Relaxed structures: P63/mmc Sr(0001) on I4/mmm Cs2HgO2(001)

6 cells of Sr(0001) on 5 of Cs2HgO2(001), with [11-20] along [010]; the film is strained by +1.9% and −1.9% in the plane and +0.0% along its normal. The learned potential PET-MAD placed the film on the substrate, for up to three pairs of terminations. DFT then relaxed up to 6 Å on each side of the interface, with the rest of the substrate held and the rest of the film rigid, and the same atoms of each slab alone.

The interface (Cs30Hg15O30Sr24), relaxed in r2SCAN+rVV10:
99
Lattice="4.3577 0 0 0 21.7884 0 0 0 46.08" pbc="T T F"
Cs 2.184 2.185 6.831
Cs 2.184 6.543 6.831
Cs 2.184 10.9 6.831
Cs 2.184 15.258 6.831
Cs 2.184 19.616 6.831
O 0.009 0.009 7.39
O 0.009 4.367 7.39
O 0.009 8.725 7.39
O 0.009 13.082 7.39
O 0.009 17.44 7.39
Hg 0.004 0.005 9.355
Hg 0.004 4.362 9.355
Hg 0.004 8.72 9.355
Hg 0.004 13.078 9.355
Hg 0.004 17.435 9.355
O 0 0 11.323
O 0 4.358 11.323
O 0 8.715 11.323
O 0 13.073 11.323
O 0 17.431 11.323
Cs 2.179 2.179 11.736
Cs 2.179 6.537 11.736
Cs 2.179 10.894 11.736
Cs 2.179 15.252 11.736
Cs 2.179 19.61 11.736
Cs 0 0 14.232
Cs 0 4.358 14.232
Cs 0 8.715 14.232
Cs 0 13.073 14.232
Cs 0 17.431 14.232
O 2.179 2.179 14.645
O 2.179 6.537 14.645
O 2.179 10.894 14.645
O 2.179 15.252 14.645
O 2.179 19.61 14.645
Hg 2.179 2.179 16.629
Hg 2.179 6.537 16.629
Hg 2.179 10.894 16.629
Hg 2.179 15.252 16.629
Hg 2.179 19.61 16.629
O 2.179 2.179 18.612
O 2.179 6.537 18.612
O 2.179 10.894 18.612
O 2.179 15.252 18.612
O 2.179 19.61 18.612
Cs 0 0 19.026
Cs 0 4.358 19.026
Cs 0 8.715 19.026
Cs 0 13.073 19.026
Cs 0 17.431 19.026
Cs 2.179 2.179 21.521
Cs 2.179 6.537 21.521
Cs 2.179 10.894 21.521
Cs 2.179 15.252 21.521
Cs 2.179 19.61 21.521
O 0 0.007 21.945
O 4.354 4.371 22.009
O 4.355 8.725 22.046
O 4.355 13.066 22.037
O 0.003 17.411 21.985
Hg 0.006 17.335 23.941
Hg 0.001 21.752 23.902
Hg 4.35 4.406 23.969
Hg 4.321 8.793 24.004
Hg 0.003 13.079 23.997
Cs 2.18 19.495 25.653
Cs 2.144 6.643 25.761
Cs 2.143 10.955 25.827
Cs 2.196 15.207 25.816
Cs 2.184 2.164 25.884
O 0.002 21.642 25.907
O 4.346 4.498 25.983
O 4.292 8.8 26.039
O 0.008 13.085 26.031
O 0.008 17.348 25.969
Sr 4.343 21.269 28.219
Sr 0.039 4.757 28.317
Sr 0.001 17.252 28.32
Sr 4.115 8.929 28.391
Sr 0.094 13.098 28.403
Sr 2.098 1.977 30.101
Sr 2.409 19.098 31.623
Sr 2.703 11.58 31.953
Sr 0.594 15.297 32.063
Sr 0.91 7.954 32.171
Sr 3.103 4.517 32.44
Sr 0.212 0.571 32.764
Sr 2.748 1.857 35.722
Sr 0.57 5.489 35.722
Sr 2.748 9.12 35.722
Sr 0.57 12.752 35.722
Sr 2.748 16.383 35.722
Sr 0.57 20.015 35.722
Sr 0.578 0.747 39.16
Sr 2.757 4.378 39.16
Sr 0.578 8.01 39.16
Sr 2.757 11.641 39.16
Sr 0.578 15.273 39.16
Sr 2.757 18.904 39.16

The strained slab of P63/mmc Sr(0001) alone (Sr24), relaxed in r2SCAN+rVV10:
24
Lattice="4.3577 0 0 0 21.7884 0 0 0 24" pbc="T T F"
Sr 2.773 1.95 6.803
Sr 0.595 5.576 6.804
Sr 2.767 9.206 6.798
Sr 0.588 12.838 6.797
Sr 2.765 16.471 6.795
Sr 0.594 20.107 6.8
Sr 0.584 0.846 10.243
Sr 2.771 4.477 10.244
Sr 0.585 8.105 10.239
Sr 2.768 11.736 10.238
Sr 0.587 15.366 10.241
Sr 2.765 18.999 10.24
Sr 2.76 1.865 13.767
Sr 0.581 5.496 13.767
Sr 2.76 9.127 13.767
Sr 0.581 12.759 13.767
Sr 2.76 16.39 13.767
Sr 0.581 20.022 13.767
Sr 0.589 0.754 17.205
Sr 2.768 4.386 17.205
Sr 0.589 8.017 17.205
Sr 2.768 11.648 17.205
Sr 0.589 15.28 17.205
Sr 2.768 18.911 17.205
